Relaxed point defects in AgMnO4 (P21/c)

Each is one defect in a periodic cell, named by the atoms that it adds and removes. Nearby atoms may have rearranged, and its site needn't be the most stable one. Unless it was free, the lattice is the bulk crystal's, which may come from another functional.

One interstitial Mn atom (Ag16Mn17O64, charge +1, atomic moments summing to 1.9 μB), loosely relaxed in r2SCAN:
97
Lattice="-11.1362 0 -0.1187 -5.194 8.2693 6.9628 5.194 8.2693 -6.9628" pbc="T T T"
O -0.332 10.553 -4.993
O -6.191 10.633 -4.943
Ag -7.238 8.509 -4.725
O -3.758 9.349 -4.667
O -5.46 7.157 -4.633
O 0.295 7.269 -4.623
Mn -4.637 10.88 -4.587
Mn 1.197 10.851 -4.554
Ag -1.437 8.685 -4.38
O 1.938 9.455 -4.138
O -7.159 4.651 -3.729
O -1.542 4.669 -3.681
O -4.265 11.829 -3.359
O 1.214 11.86 -3.307
O -7.865 7.087 -2.93
O -2.282 7.106 -2.947
Mn -7.129 5.688 -2.506
Mn -1.521 5.73 -2.48
Ag -4.297 7.88 -2.479
O -6.046 9.226 -2.481
Ag 1.355 8.027 -2.279
O -0.508 9.2 -2.27
O -5.605 5.97 -2.06
O 0.012 6.035 -2.05
O -8.404 10.077 -1.635
O -2.88 10.095 -1.576
O -2.931 1.885 -1.506
O -8.501 1.795 -1.377
Ag -9.926 4.07 -1.339
Mn -6.775 1.61 -1.208
Ag -4.114 3.896 -1.155
O -7.938 5.071 -1.225
O -2.307 5.132 -1.182
Mn -6.875 9.797 -1.193
Ag -9.739 11.988 -1.166
O -7.949 13.328 -1.152
O -2.352 13.304 -1.245
Mn -1.404 1.563 -1.096
Ag -4.172 12.046 -1.119
Mn -1.38 9.819 -1.034
O -6.102 3.034 -0.817
O -6.165 11.186 -0.704
O -0.638 2.928 -0.628
O -0.649 11.21 -0.585
O -4.119 7.745 -0.214
O -9.817 7.811 -0.151
O -4.237 16.035 -0.173
O -9.726 16.181 -0.074
O -6.851 8.728 0.003
O -1.373 0.499 0.107
O -6.977 0.632 0.191
O -1.417 8.792 0.196
Mn -8.779 1.248 0.395
O -10.58 13.651 0.38
O -4.906 5.337 0.549
O -10.547 5.357 0.558
O -4.888 13.576 0.572
O -9.027 3.076 0.907
Ag -7.015 4.513 0.942
Mn -9.783 6.725 1.029
Mn -4.156 6.709 1.01
O -8.782 11.436 1.005
Ag -6.896 12.671 1.026
Mn -9.813 14.923 1.034
Mn -4.15 14.965 1.022
O -3.209 3.224 1.138
Ag -1.382 4.451 1.136
O -3.173 11.386 1.082
Ag -1.38 12.705 1.081
O -8.253 6.399 1.428
O -2.599 14.68 1.388
O -2.649 6.392 1.501
O -8.329 14.522 1.485
O -11.077 10.538 1.951
O -5.503 10.532 1.97
O -10.554 7.308 2.343
O -4.992 7.338 2.261
Ag -12.375 8.587 2.328
Ag -6.817 8.588 2.28
Mn -9.538 10.844 2.327
Mn -3.974 10.831 2.391
O -8.78 9.469 2.784
O -3.233 9.464 2.896
O -6.767 4.669 3.204
O -12.394 4.653 3.308
O -9.476 11.921 3.512
O -3.933 11.928 3.56
O -7.537 7.068 4.028
O -13.156 7.062 4.079
Mn -6.766 5.686 4.445
Mn -12.377 5.697 4.521
Ag -9.507 7.915 4.501
Ag -4.039 7.906 4.495
O -11.337 9.098 4.475
O -5.818 9.222 4.573
O -10.851 6.017 4.933
O -5.249 6.022 4.886

One interstitial Mn atom (Ag16Mn17O64, charge +2, atomic moments summing to 2.9 μB), loosely relaxed in r2SCAN:
97
Lattice="-11.1362 0 -0.1187 -5.194 8.2693 6.9628 5.194 8.2693 -6.9628" pbc="T T T"
O -5.601 10.132 -5.299
O -0.269 10.526 -5.032
O 0.283 7.365 -4.67
Ag -7.197 8.532 -4.707
O -5.36 7.28 -4.642
Mn 1.245 10.869 -4.588
Ag -1.465 8.638 -4.47
Mn -4.249 10.706 -4.349
O 2.009 9.498 -4.138
O -3.395 9.398 -3.865
O -7.15 4.684 -3.764
O -1.585 4.637 -3.669
O 1.224 11.9 -3.364
O -4.498 11.904 -3.323
O -2.372 7.045 -2.927
O -7.877 7.098 -2.949
Mn -7.124 5.706 -2.531
Mn -1.554 5.707 -2.476
Ag -4.387 7.873 -2.472
O -6.112 9.334 -2.523
Ag 1.344 8.104 -2.316
O -0.561 9.234 -2.283
O -5.6 5.997 -2.087
O -0.02 6.122 -2.135
O -2.766 2.095 -1.586
O -8.474 10.14 -1.615
Ag -9.992 4.352 -1.487
O -8.556 1.881 -1.376
O -2.852 10.194 -1.412
Mn -1.369 1.422 -1.182
O -7.904 5.073 -1.241
Mn -6.938 9.848 -1.204
Ag -9.774 12.079 -1.188
O -7.977 13.321 -1.228
O -2.371 13.253 -1.194
Mn -6.929 1.548 -1.074
Ag -4.136 3.845 -1.107
O -2.228 5.066 -1.129
Ag -4.232 12.067 -1.054
Mn -1.346 9.846 -0.984
O -0.213 2.572 -0.745
O -6.155 2.916 -0.677
O -6.232 11.216 -0.661
O -0.571 11.214 -0.523
O -9.789 7.743 -0.203
O -4.207 7.791 -0.237
O -4.218 16.033 -0.238
O -6.901 8.731 -0.055
O -9.822 16.382 -0.109
O -1.569 0.431 0.056
O -6.85 0.494 0.119
Mn -9.786 1.799 0.083
O -1.351 8.781 0.213
O -10.56 13.81 0.362
O -10.499 5.293 0.544
O -4.936 5.336 0.489
O -4.956 13.62 0.578
Ag -6.977 4.476 0.936
Mn -9.756 6.689 1.001
Mn -4.243 6.736 0.969
Ag -6.969 12.75 1.028
Mn -4.175 14.996 0.99
Mn -9.783 15.098 0.963
O -8.684 2.937 1.122
O -3.149 3.238 1.1
Ag -1.417 4.627 1.099
O -3.178 11.36 1.082
O -8.835 11.52 1.083
Ag -1.376 12.758 1.052
O -8.266 14.727 1.329
O -8.223 6.39 1.41
O -2.643 14.671 1.386
O -2.741 6.473 1.494
O -5.512 10.49 1.973
O -11.122 10.567 1.983
O -5.12 7.328 2.206
Ag -6.938 8.567 2.212
O -10.542 7.305 2.292
Ag -12.361 8.625 2.354
Mn -3.988 10.812 2.383
Mn -9.593 10.886 2.382
O -8.834 9.504 2.826
O -3.251 9.458 2.941
O -6.879 4.535 3.244
O -12.388 4.607 3.237
O -3.96 11.947 3.515
O -9.567 11.932 3.596
O -13.153 7.043 3.992
O -7.632 6.951 4.016
Ag -4.073 7.774 4.348
Mn -6.838 5.598 4.447
Mn -12.389 5.667 4.445
Ag -9.606 7.899 4.464
O -5.963 8.905 4.501
O -11.455 9.202 4.544
O -5.3 5.938 4.83
O -10.873 5.994 4.883

O in place of one Ag atom (Ag15Mn16O65, charge -1, atomic moments summing to 1.8 μB), loosely relaxed in r2SCAN:
96
Lattice="-11.1362 0 -0.1187 -5.194 8.2693 6.9628 5.194 8.2693 -6.9628" pbc="T T T"
O -0.461 10.594 -5.005
O -5.293 7.29 -4.685
Mn -4.283 10.87 -4.657
O 0.194 7.259 -4.617
Ag -1.597 8.6 -4.635
Mn 1.074 11.012 -4.602
O -7.991 9.62 -4.266
O 1.861 9.406 -4.213
O -3.607 9.461 -4.187
O -7.157 4.616 -3.713
O -1.622 4.606 -3.684
O -4.251 11.927 -3.443
O 1.152 11.925 -3.281
O -7.939 7.007 -2.88
O -2.318 7.056 -2.933
Mn -7.157 5.649 -2.484
Mn -1.606 5.659 -2.471
Ag -4.371 7.86 -2.549
Ag 1.217 7.823 -2.368
O -6.077 9.245 -2.37
O -0.53 9.208 -2.357
O -5.635 5.985 -2.055
O -0.084 5.926 -1.999
O -8.491 1.844 -1.593
O -8.443 10.13 -1.618
O -2.856 10.176 -1.553
Mn -6.962 1.519 -1.177
Mn -1.384 1.532 -1.152
Ag -4.2 3.736 -1.161
Ag -9.795 3.794 -1.204
O -7.921 4.984 -1.196
O -2.444 5.071 -1.211
Ag -9.738 12.067 -1.168
Ag -4.187 12.09 -1.162
O -7.952 13.368 -1.23
O -2.357 13.377 -1.162
Mn -6.928 9.836 -1.139
Mn -1.352 9.833 -1.091
O -6.189 2.885 -0.737
O -0.686 2.944 -0.696
O -6.206 11.229 -0.665
O -0.595 11.204 -0.621
O -4.11 7.757 -0.256
O -9.803 7.721 -0.211
O -9.764 16.05 -0.217
O -4.164 16.001 -0.129
O -6.931 0.46 0.024
O -1.325 0.486 0.029
O -6.938 8.786 0.08
O -1.374 8.784 0.123
O -10.486 5.278 0.546
O -4.939 5.369 0.531
O -10.489 13.603 0.513
O -4.964 13.571 0.557
O -8.625 3.171 1.039
O -3.322 3.237 1.017
Ag -6.879 4.475 1.017
Mn -9.752 6.663 0.997
Mn -4.124 6.716 0.967
O -8.765 11.438 1.034
Ag -6.949 12.711 1.018
Mn -9.736 14.985 0.982
O -3.158 11.465 1.089
Ag -1.345 12.743 1.078
Mn -4.192 14.923 1.062
Ag -1.33 4.248 1.156
O -2.615 6.331 1.39
O -8.219 6.383 1.411
O -8.198 14.658 1.371
O -2.704 14.553 1.517
O -10.977 2.391 1.812
O -11.078 10.506 1.887
O -5.471 10.533 1.938
O -10.545 7.266 2.287
O -4.891 7.361 2.257
Ag -12.346 8.571 2.265
Ag -6.767 8.578 2.323
Mn -9.553 10.811 2.317
Mn -3.953 10.856 2.375
O -8.798 9.428 2.744
O -3.19 9.488 2.836
O -12.314 4.617 3.267
O -6.753 4.712 3.306
O -9.529 11.852 3.54
O -3.948 11.917 3.58
O -13.113 7.05 3.956
O -7.527 7.117 4.071
Mn -12.337 5.698 4.451
Mn -6.758 5.747 4.527
O -11.376 9.175 4.488
O -5.765 9.236 4.51
Ag -9.506 7.985 4.559
Ag -3.928 7.983 4.576
O -10.828 6.047 4.904
O -5.243 6.084 4.964
O -8.123 10.05 5.388

O in place of one Mn atom (Ag16Mn15O65, charge +1, atomic moments summing to 3.6 μB), loosely relaxed in r2SCAN:
96
Lattice="-11.1362 0 -0.1187 -5.194 8.2693 6.9628 5.194 8.2693 -6.9628" pbc="T T T"
O -3.115 6.497 -5.466
O -5.84 10.589 -4.996
O -0.26 10.614 -4.958
O 0.246 7.454 -4.75
O -5.475 7.316 -4.714
Mn -4.274 10.788 -4.666
Ag -7.188 8.681 -4.623
Ag -1.577 8.654 -4.61
Mn 1.248 10.925 -4.481
O -3.607 9.37 -4.2
O 1.982 9.534 -4.04
O -7.184 4.652 -3.801
O -1.597 4.673 -3.711
O -4.089 11.854 -3.491
O 1.25 11.948 -3.246
O -7.944 7.06 -3.003
O -2.344 7.089 -2.904
Mn -7.177 5.683 -2.572
Mn -1.57 5.716 -2.481
Ag -4.367 7.907 -2.475
Ag 1.231 7.984 -2.396
O -6.204 9.164 -2.394
O -0.594 9.256 -2.372
O -5.441 13.906 -2.225
O -5.657 5.997 -2.127
O -0.045 6.055 -2.087
O -8.464 1.891 -1.634
O -2.88 1.977 -1.453
O -8.496 10.13 -1.493
O -2.875 10.207 -1.462
O -7.96 5.05 -1.29
Ag -9.765 3.801 -1.226
O -2.326 5.077 -1.188
Ag -4.26 12.096 -1.207
O -2.369 13.336 -1.232
Mn -6.951 1.579 -1.137
Ag -4.194 3.857 -1.103
Mn -6.961 9.801 -1.096
Mn -1.353 9.862 -1.067
Ag -9.721 12.109 -1.074
Mn -1.392 1.578 -1.01
O -8.03 13.173 -0.77
O -6.205 2.96 -0.677
O -6.202 11.18 -0.684
O -0.571 2.919 -0.567
O -0.572 11.227 -0.595
O -4.233 16.006 -0.345
O -9.713 7.746 -0.246
O -4.157 7.738 -0.207
O -9.831 16.082 -0.21
O -6.979 0.549 0.092
O -6.93 8.766 0.129
O -1.334 8.778 0.122
O -1.432 0.541 0.21
O -10.53 5.315 0.431
O -10.516 13.605 0.51
O -4.918 5.329 0.569
O -4.992 13.645 0.578
Mn -9.748 6.666 0.934
Mn -4.21 15.032 0.934
O -8.709 3.072 0.967
Ag -6.932 4.444 1.008
Mn -4.171 6.711 1.026
Ag -1.433 12.792 1.01
Mn -9.821 15.016 0.985
Ag -1.305 4.495 1.137
O -3.289 11.556 1.056
Ag -7.089 12.908 1.068
O -3.119 3.281 1.222
O -8.783 11.347 1.184
O -8.255 6.288 1.401
O -2.687 14.713 1.353
O -2.646 6.395 1.498
O -11.096 10.372 1.979
O -5.599 10.626 1.957
O -10.58 7.254 2.22
Ag -12.508 8.425 2.16
O -4.988 7.345 2.278
Mn -4.067 10.936 2.344
Ag -6.78 8.665 2.413
Mn -9.605 10.738 2.448
O -3.327 9.542 2.758
O -8.817 9.392 2.949
O -11.917 4.459 3.319
O -6.667 4.674 3.268
O -9.639 11.823 3.629
O -4.021 11.952 3.582
O -7.577 7.05 3.985
O -13.193 7.566 3.955
O -11.859 5.386 4.237
Ag -9.711 7.665 4.349
Mn -6.756 5.726 4.474
Ag -3.926 8.164 4.627
O -11.309 9.221 4.586
O -5.815 9.176 4.662
O -5.274 6.136 4.949

O in place of one Mn atom (Ag16Mn15O65, charge +3), loosely relaxed in r2SCAN:
96
Lattice="-11.1362 0 -0.1187 -5.194 8.2693 6.9628 5.194 8.2693 -6.9628" pbc="T T T"
O -5.468 7.302 -4.884
O -5.854 10.61 -4.941
O -0.267 10.612 -4.888
O 0.207 7.428 -4.712
Ag -7.17 8.687 -4.633
Ag -1.573 8.699 -4.55
Mn -4.288 10.819 -4.608
Mn 1.249 10.919 -4.438
O -3.616 9.397 -4.13
O 1.989 9.519 -4.028
O -7.167 4.638 -3.875
O -1.622 4.65 -3.778
O -4.119 11.892 -3.439
O 1.265 11.917 -3.189
O -7.968 7.034 -3.084
O -2.382 7.076 -2.967
Mn -7.183 5.666 -2.642
Mn -1.602 5.708 -2.541
Ag -4.412 7.894 -2.545
Ag 1.271 7.972 -2.393
O -6.273 9.09 -2.421
O -0.534 9.2 -2.275
O -5.672 6.013 -2.199
O -5.516 13.949 -2.192
O -0.085 6.044 -2.133
O -8.419 1.95 -1.601
O -2.802 1.98 -1.46
O -8.502 10.169 -1.462
O -7.961 5.03 -1.358
O -2.746 10.311 -1.421
O -2.361 5.051 -1.257
Ag -9.768 3.836 -1.213
Ag -4.229 12.125 -1.167
O -2.332 13.324 -1.224
Mn -6.914 1.624 -1.091
Ag -4.165 3.839 -1.055
Mn -6.949 9.774 -1.1
Mn -1.333 1.561 -0.995
Mn -1.261 9.887 -1
Ag -9.595 12.018 -0.92
O -6.125 11.113 -0.724
O -7.891 12.911 -0.725
O -6.159 3.021 -0.64
O -0.506 2.889 -0.525
O -0.416 11.23 -0.538
O -9.844 16.139 -0.376
O -4.185 7.754 -0.269
O -4.29 15.994 -0.299
O -9.759 7.752 -0.243
O -6.932 8.746 0.127
O -1.408 0.517 0.215
O -6.964 0.621 0.152
O -1.323 8.825 0.215
O -10.465 13.622 0.292
O -10.566 5.324 0.433
O -4.946 5.337 0.518
O -5.073 13.622 0.59
Mn -9.805 15.053 0.807
Mn -9.795 6.68 0.942
O -8.715 3.093 1.025
Ag -6.955 4.47 0.997
Mn -4.2 6.727 0.961
Ag -1.421 12.841 0.956
Mn -4.272 15.007 0.965
O -3.298 11.561 1.087
Ag -7.159 12.929 1.114
Ag -1.331 4.494 1.163
O -3.144 3.294 1.256
O -8.704 11.298 1.288
O -8.283 14.828 1.301
O -8.299 6.308 1.396
O -2.668 6.406 1.416
O -2.748 14.667 1.352
O -5.622 10.615 1.945
O -11.052 10.347 2.043
Ag -12.604 8.323 2.137
O -10.632 7.268 2.233
O -5.001 7.358 2.225
Mn -4.096 10.924 2.343
Ag -6.805 8.615 2.414
Mn -9.577 10.711 2.54
O -3.346 9.506 2.752
O -8.788 9.366 3.036
O -6.7 4.674 3.243
O -12.009 4.538 3.387
O -4.072 11.91 3.602
O -9.614 11.813 3.704
O -13.256 7.58 3.864
O -7.613 7.043 3.98
O -11.926 5.443 4.303
Mn -6.764 5.726 4.448
Ag -9.706 7.686 4.395
Ag -3.858 8.274 4.535
O -5.746 9.144 4.675
O -11.277 9.234 4.66
O -5.284 6.165 4.864

O in place of one Mn atom (Ag16Mn15O65, charge -1, atomic moments summing to 1.8 μB), loosely relaxed in r2SCAN:
96
Lattice="-11.1362 0 -0.1187 -5.194 8.2693 6.9628 5.194 8.2693 -6.9628" pbc="T T T"
O -3.109 6.51 -5.462
O -5.854 10.607 -5.041
O -0.273 10.59 -4.962
O -5.475 7.321 -4.691
O 0.253 7.44 -4.699
Mn -4.287 10.798 -4.689
Ag -1.595 8.631 -4.629
Ag -7.177 8.705 -4.618
Mn 1.236 10.92 -4.499
O -3.627 9.374 -4.225
O 1.987 9.544 -4.035
O -7.165 4.656 -3.797
O -1.614 4.676 -3.754
O -4.122 11.856 -3.509
O 1.231 11.975 -3.291
O -7.927 7.07 -3.003
O -2.341 7.087 -2.896
Mn -7.156 5.695 -2.573
Mn -1.576 5.698 -2.505
Ag -4.361 7.949 -2.457
Ag 1.226 7.96 -2.412
O -6.205 9.214 -2.392
O -0.584 9.258 -2.403
O -5.503 13.868 -2.198
O -5.638 6.015 -2.126
O -0.046 6.016 -2.104
O -8.411 1.947 -1.661
O -2.862 1.918 -1.514
O -8.523 10.142 -1.504
O -2.877 10.212 -1.516
Ag -9.759 3.8 -1.256
O -7.946 5.067 -1.293
O -2.331 5.052 -1.216
Ag -4.294 12.067 -1.205
O -2.422 13.334 -1.209
Mn -1.369 1.545 -1.05
Mn -6.921 1.612 -1.13
Ag -4.158 3.809 -1.098
Mn -6.994 9.812 -1.089
Mn -1.356 9.873 -1.107
Ag -9.733 12.153 -1.118
O -8.052 13.249 -0.828
O -0.574 2.907 -0.628
O -6.174 2.987 -0.629
O -6.246 11.182 -0.635
O -0.571 11.237 -0.63
O -9.729 7.722 -0.275
O -4.235 16.001 -0.291
O -4.153 7.756 -0.192
O -9.835 16.1 -0.192
O -6.977 0.556 0.083
O -6.962 8.752 0.116
O -1.349 8.793 0.09
O -1.422 0.539 0.2
O -10.498 5.279 0.448
O -10.52 13.612 0.527
O -4.908 5.329 0.559
O -4.983 13.642 0.621
Mn -9.737 6.651 0.922
O -8.702 3.082 0.955
Ag -6.927 4.462 1.01
Mn -4.158 6.707 1.025
O -3.295 11.514 1.016
Ag -1.438 12.771 1.006
Ag -7.107 12.916 1.005
Mn -9.822 15.027 0.998
Mn -4.201 15.022 0.98
O -3.138 3.252 1.187
Ag -1.29 4.437 1.2
O -8.804 11.343 1.154
O -8.225 6.318 1.384
O -2.673 14.705 1.39
O -2.631 6.382 1.482
O -11.123 10.391 1.965
O -5.601 10.598 1.976
Ag -12.508 8.433 2.12
O -10.563 7.245 2.195
O -4.962 7.321 2.301
Mn -4.061 10.925 2.337
Ag -6.791 8.621 2.404
Mn -9.618 10.733 2.423
O -3.316 9.551 2.771
O -8.844 9.372 2.895
O -6.73 4.653 3.281
O -12.032 4.37 3.412
O -3.99 11.981 3.546
O -9.626 11.809 3.618
O -7.587 7.05 4.016
O -13.074 7.594 3.986
O -11.96 5.368 4.289
Ag -9.734 7.672 4.384
Mn -6.798 5.703 4.494
Ag -3.912 7.986 4.598
O -11.237 9.297 4.613
O -5.778 9.12 4.653
O -5.3 6.065 4.972

O in place of one Mn atom (Ag16Mn15O65, charge -3), loosely relaxed in r2SCAN:
96
Lattice="-11.1362 0 -0.1187 -5.194 8.2693 6.9628 5.194 8.2693 -6.9628" pbc="T T T"
O -3.124 6.586 -5.412
O -0.292 10.631 -4.956
O -5.878 10.653 -4.999
O -5.494 7.4 -4.675
O 0.239 7.466 -4.717
Mn -4.303 10.832 -4.651
Ag -1.623 8.642 -4.633
Ag -7.212 8.73 -4.612
Mn 1.23 10.943 -4.509
O -3.646 9.408 -4.187
O 1.964 9.556 -4.032
O -7.193 4.632 -3.777
O -1.656 4.69 -3.789
O -4.122 11.901 -3.476
O 1.26 12.026 -3.325
O -7.948 7.058 -3.007
O -2.341 7.089 -2.859
Mn -7.177 5.686 -2.566
Mn -1.577 5.686 -2.517
Ag -4.371 7.934 -2.448
Ag 1.192 7.946 -2.434
O -6.227 9.189 -2.395
O -0.604 9.268 -2.445
O -5.559 13.908 -2.165
O -5.658 6.009 -2.125
O -0.033 5.988 -2.143
O -8.393 1.975 -1.674
O -2.786 1.874 -1.57
O -8.555 10.086 -1.499
O -2.876 10.201 -1.475
O -7.971 5.082 -1.278
Ag -9.747 3.778 -1.244
O -2.301 5.015 -1.22
Ag -4.325 12.062 -1.179
O -2.45 13.342 -1.199
Mn -1.307 1.5 -1.059
Mn -6.909 1.637 -1.137
Ag -4.123 3.768 -1.104
Mn -7.018 9.783 -1.088
Mn -1.332 9.885 -1.115
Ag -9.712 12.144 -1.091
O -8.07 13.299 -0.854
O -6.291 11.174 -0.664
O -0.535 11.261 -0.685
O -0.539 2.872 -0.614
O -6.162 3.02 -0.637
O -9.69 7.683 -0.3
O -4.233 16.007 -0.313
O -4.153 7.766 -0.181
O -9.868 16.07 -0.216
O -6.962 0.58 0.079
O -6.966 8.74 0.134
O -1.257 8.797 0.083
O -1.404 0.505 0.201
O -10.502 5.261 0.446
O -4.909 5.318 0.54
O -10.512 13.604 0.643
O -5.001 13.654 0.62
Mn -9.728 6.63 0.913
O -8.717 3.087 0.979
Ag -6.91 4.427 1.038
Mn -4.162 6.694 1.021
O -3.309 11.54 1.015
Ag -1.431 12.765 1.007
Ag -7.146 12.997 0.978
Mn -4.212 15.033 0.967
Mn -9.839 15.054 1.027
O -3.132 3.23 1.16
Ag -1.293 4.441 1.229
O -8.757 11.318 1.157
O -8.222 6.289 1.397
O -2.688 14.705 1.393
O -2.633 6.36 1.468
O -11.109 10.425 1.936
O -5.618 10.594 1.958
Ag -12.525 8.463 2.055
O -10.568 7.251 2.167
O -4.944 7.284 2.328
Mn -4.077 10.917 2.327
Ag -6.765 8.616 2.435
Mn -9.598 10.732 2.414
O -3.338 9.533 2.723
O -8.845 9.35 2.877
O -6.719 4.671 3.291
O -12.08 4.435 3.472
O -9.599 11.808 3.617
O -4.008 11.951 3.56
O -12.989 7.625 3.829
O -7.588 7.068 4.037
O -12.013 5.418 4.345
Ag -9.757 7.665 4.364
Mn -6.808 5.711 4.514
Ag -3.79 7.72 4.553
O -11.226 9.325 4.609
O -5.667 9.068 4.689
O -5.317 6.069 5.025

O in place of one Mn atom (Ag16Mn15O65, charge +2, atomic moments summing to 2.7 μB), loosely relaxed in r2SCAN:
96
Lattice="-11.1362 0 -0.1187 -5.194 8.2693 6.9628 5.194 8.2693 -6.9628" pbc="T T T"
O -3.115 6.495 -5.526
O -5.85 10.581 -4.981
O -0.26 10.611 -4.932
O -5.483 7.274 -4.761
O 0.226 7.445 -4.748
Ag -7.183 8.665 -4.638
Ag -1.569 8.683 -4.59
Mn -4.283 10.788 -4.65
Mn 1.246 10.924 -4.453
O -3.613 9.366 -4.18
O 1.989 9.528 -4.038
O -7.162 4.652 -3.841
O -1.597 4.652 -3.745
O -4.107 11.856 -3.476
O 1.238 11.919 -3.195
O -7.959 7.049 -3.043
O -2.36 7.082 -2.952
Mn -7.18 5.676 -2.606
Mn -1.581 5.716 -2.516
Ag -4.384 7.901 -2.503
Ag 1.258 7.985 -2.402
O -6.238 9.12 -2.405
O -0.554 9.229 -2.343
O -5.667 6.012 -2.153
O -5.469 13.911 -2.213
O -0.061 6.066 -2.119
O -8.461 1.912 -1.628
O -8.496 10.159 -1.48
O -2.802 10.265 -1.472
O -2.891 1.981 -1.427
O -7.961 5.033 -1.331
Ag -9.777 3.804 -1.227
O -2.339 5.083 -1.227
Ag -4.22 12.088 -1.187
O -2.339 13.332 -1.238
Mn -6.955 1.591 -1.12
Ag -4.187 3.846 -1.056
Mn -6.953 9.784 -1.097
Mn -1.303 9.872 -1.053
Mn -1.399 1.578 -1.003
Ag -9.675 12.044 -0.985
O -6.207 2.97 -0.651
O -6.139 11.128 -0.699
O -7.965 12.966 -0.706
O -0.578 2.917 -0.553
O -0.484 11.227 -0.564
O -9.723 7.741 -0.253
O -4.263 15.996 -0.34
O -4.149 7.77 -0.239
O -9.84 16.105 -0.239
O -7.003 0.563 0.11
O -6.94 8.753 0.127
O -1.345 8.806 0.146
O -1.433 0.532 0.209
O -10.533 5.311 0.43
O -10.514 13.596 0.41
O -4.927 5.362 0.541
O -5.027 13.632 0.578
Mn -9.754 6.665 0.931
Mn -9.827 15.011 0.927
Mn -4.24 15.021 0.935
O -8.715 3.07 0.986
Ag -6.946 4.469 0.994
Mn -4.175 6.743 0.994
Ag -1.434 12.818 0.978
O -3.273 11.561 1.055
Ag -7.121 12.93 1.109
Ag -1.307 4.498 1.152
O -8.741 11.358 1.242
O -3.133 3.312 1.26
O -2.716 14.702 1.346
O -8.256 6.295 1.388
O -2.656 6.414 1.47
O -5.592 10.635 1.946
O -11.066 10.37 2.003
O -10.578 7.256 2.224
O -4.988 7.378 2.247
Ag -12.496 8.437 2.186
Mn -4.061 10.943 2.341
Ag -6.788 8.67 2.416
Mn -9.588 10.743 2.501
O -3.328 9.551 2.764
O -8.801 9.4 2.996
O -6.667 4.68 3.248
O -11.945 4.471 3.35
O -4.02 11.962 3.577
O -9.636 11.828 3.678
O -7.594 7.044 3.974
O -13.218 7.57 3.976
O -11.878 5.389 4.259
Ag -9.726 7.656 4.353
Mn -6.752 5.732 4.453
Ag -3.949 8.185 4.597
O -11.311 9.229 4.61
O -5.835 9.186 4.655
O -5.271 6.166 4.903

O in place of one Mn atom (Ag16Mn15O65, charge -2, atomic moments summing to 0.8 μB), loosely relaxed in r2SCAN:
96
Lattice="-11.1362 0 -0.1187 -5.194 8.2693 6.9628 5.194 8.2693 -6.9628" pbc="T T T"
O -3.128 6.566 -5.4
O -5.862 10.627 -5.038
O -0.293 10.628 -4.974
O -5.5 7.373 -4.66
O 0.247 7.462 -4.71
Mn -4.292 10.806 -4.686
Ag -1.618 8.625 -4.645
Ag -7.209 8.725 -4.617
Mn 1.227 10.938 -4.525
O -3.639 9.383 -4.216
O 1.963 9.557 -4.042
O -7.19 4.637 -3.77
O -1.648 4.676 -3.741
O -4.115 11.868 -3.511
O 1.253 12.021 -3.343
O -7.946 7.061 -2.998
O -2.342 7.086 -2.852
Mn -7.175 5.691 -2.558
Mn -1.576 5.691 -2.487
O -0.613 9.28 -2.455
Ag -4.369 7.941 -2.442
Ag 1.191 7.957 -2.432
O -6.222 9.197 -2.398
O -5.491 13.876 -2.202
O -5.656 6.011 -2.114
O -0.035 6.001 -2.111
O -8.39 1.971 -1.687
O -2.823 1.896 -1.551
O -8.553 10.093 -1.507
O -2.903 10.179 -1.489
O -7.966 5.078 -1.273
Ag -9.752 3.785 -1.248
O -2.306 5.033 -1.187
Ag -4.322 12.05 -1.2
O -2.462 13.335 -1.198
Mn -1.339 1.521 -1.062
Mn -6.907 1.639 -1.147
Ag -4.136 3.796 -1.107
Mn -7.017 9.8 -1.097
Mn -1.359 9.871 -1.124
Ag -9.748 12.129 -1.141
O -8.15 13.419 -0.8
O -6.295 11.194 -0.675
O -0.578 11.246 -0.669
O -0.556 2.887 -0.626
O -6.165 3.016 -0.642
O -9.685 7.689 -0.3
O -4.23 16.01 -0.303
O -4.147 7.759 -0.172
O -9.867 16.072 -0.191
O -6.963 0.58 0.064
O -6.958 8.759 0.126
O -1.274 8.77 0.058
O -1.415 0.52 0.193
O -10.485 5.262 0.452
O -4.902 5.324 0.562
O -10.51 13.599 0.643
O -4.983 13.656 0.624
Mn -9.714 6.634 0.91
O -8.702 3.074 0.953
Ag -6.906 4.432 1.04
Mn -4.151 6.699 1.038
O -3.304 11.539 1.023
Ag -1.432 12.767 1.017
Ag -7.091 12.953 1.021
Mn -9.84 15.044 1.043
Mn -4.198 15.035 0.974
O -3.135 3.23 1.148
Ag -1.288 4.427 1.206
O -8.769 11.35 1.157
O -8.206 6.298 1.393
O -2.671 14.717 1.397
O -2.624 6.37 1.493
O -11.107 10.422 1.933
O -5.605 10.589 1.959
Ag -12.505 8.454 2.073
O -10.546 7.251 2.165
O -4.95 7.3 2.329
Mn -4.067 10.915 2.333
Ag -6.774 8.615 2.42
Mn -9.6 10.741 2.41
O -3.316 9.54 2.74
O -8.841 9.366 2.876
O -6.739 4.649 3.302
O -12.03 4.379 3.414
O -9.609 11.812 3.613
O -4.011 11.952 3.561
O -12.983 7.628 3.946
O -7.592 7.054 4.034
O -11.955 5.384 4.287
Ag -9.75 7.669 4.367
Mn -6.82 5.698 4.515
Ag -3.869 7.781 4.588
O -11.206 9.333 4.603
O -5.721 9.096 4.666
O -5.326 6.047 5.023
